Relaxed structures: P-3m1 MgI2(0001) on R-3 ZnGeO3(0001)

4 cells of MgI2(0001) on 3 of ZnGeO3(0001), with [1-210] along [10-10]; the film is strained by +3.5% and +3.5% in the plane and −2.0% along its normal. The learned potential PET-MAD placed the film on the substrate, for up to three pairs of terminations. DFT then relaxed up to 6 Å on each side of the interface, with the rest of the substrate held and the rest of the film rigid, and the same atoms of each slab alone.

The strained slab of P-3m1 MgI2(0001) alone (24 I and 12 Mg atoms), relaxed in r2SCAN+rVV10:
36
Lattice="0 8.6005 0 -7.4482 -4.3002 0 0 0 30.24" pbc="T T F"
I -4.576 -1.211 6.773
I -0.852 0.94 6.773
I -4.576 3.09 6.773
I -0.852 5.24 6.773
Mg -7.058 -1.21 8.379
Mg -3.333 0.94 8.379
Mg -7.058 3.09 8.379
Mg -3.333 5.24 8.379
I -5.817 0.938 9.996
I -2.092 3.088 9.996
I -5.817 5.238 9.996
I -2.092 7.389 9.996
I -4.575 -1.211 13.5
I -0.851 0.939 13.5
I -4.575 3.089 13.5
I -0.851 5.239 13.5
Mg -7.059 -1.21 15.119
Mg -3.335 0.94 15.119
Mg -7.059 3.09 15.119
Mg -3.335 5.24 15.119
I -5.819 0.94 16.735
I -2.095 3.09 16.735
I -5.819 5.24 16.735
I -2.095 7.39 16.735
I -4.575 -1.217 20.246
I -0.851 0.933 20.246
I -4.575 3.083 20.246
I -0.851 5.233 20.246
Mg -7.058 -1.218 21.86
Mg -3.333 0.932 21.86
Mg -7.058 3.083 21.86
Mg -3.333 5.233 21.86
I -5.818 0.934 23.467
I -2.094 3.085 23.467
I -5.818 5.235 23.467
I -2.094 7.385 23.467
